Relaxed crystal structures

Cd30OTe24Se6 (Cm), no spin, relaxed in r2SCAN+rVV10:
{"group": "Cm", "cell": {"a": 7.903, "b": 13.692, "c": 37.064, "beta": 90.19}, "sites": [["Cd", "2a", 0, 0, 0], ["Cd", "2a", 0.003, 0, 0.2045], ["Cd", "2a", 0.0083, 0, 0.4071], ["Cd", "2a", 0.0126, 0, 0.8029], ["Cd", "2a", 0.0212, 0, 0.6275], ["Cd", "2a", 0.3257, 0, 0.5133], ["Cd", "2a", 0.3282, 0, 0.8974], ["Cd", "2a", 0.335, 0, 0.1015], ["Cd", "2a", 0.341, 0, 0.3065], ["Cd", "2a", 0.3585, 0, 0.6964], ["Cd", "4b", 0.0005, 0.332, 0.8082], ["Cd", "4b", 0.0004, 0.3331, 0.9986], ["Cd", "4b", 0.0034, 0.3332, 0.2041], ["Cd", "4b", 0.0054, 0.3341, 0.4104], ["Cd", "4b", 0.0158, 0.3293, 0.6091], ["Cd", "4b", 0.2722, 0.3212, 0.7011], ["Cd", "4b", 0.3316, 0.335, 0.8961], ["Cd", "4b", 0.3351, 0.3334, 0.1017], ["Cd", "4b", 0.3366, 0.3319, 0.3069], ["Cd", "4b", 0.3478, 0.342, 0.5113], ["O", "2a", 0.0845, 0, 0.6888], ["Te", "2a", 0.0022, 0, 0.1279], ["Te", "2a", 0.0056, 0, 0.3313], ["Te", "2a", 0.0059, 0, 0.5454], ["Te", "2a", 0.3352, 0, 0.0251], ["Te", "2a", 0.336, 0, 0.4364], ["Te", "2a", 0.3377, 0, 0.2302], ["Te", "2a", 0.9162, 0, 0.727], ["Te", "2a", 0.9971, 0, 0.9237], ["Te", "4b", 0.002, 0.3334, 0.1277], ["Te", "4b", 0.0048, 0.3336, 0.3337], ["Te", "4b", 0.008, 0.3315, 0.5338], ["Te", "4b", 0.3334, 0.3328, 0.0253], ["Te", "4b", 0.3367, 0.333, 0.2304], ["Te", "4b", 0.342, 0.3356, 0.435], ["Te", "4b", 0.4531, 0.1685, 0.7326], ["Te", "4b", 0.4981, 0.1674, 0.9222], ["Se", "2a", 0.3341, 0, 0.8257], ["Se", "2a", 0.3691, 0, 0.6265], ["Se", "4b", 0.3351, 0.3368, 0.8245], ["Se", "4b", 0.3389, 0.3287, 0.6324]]}
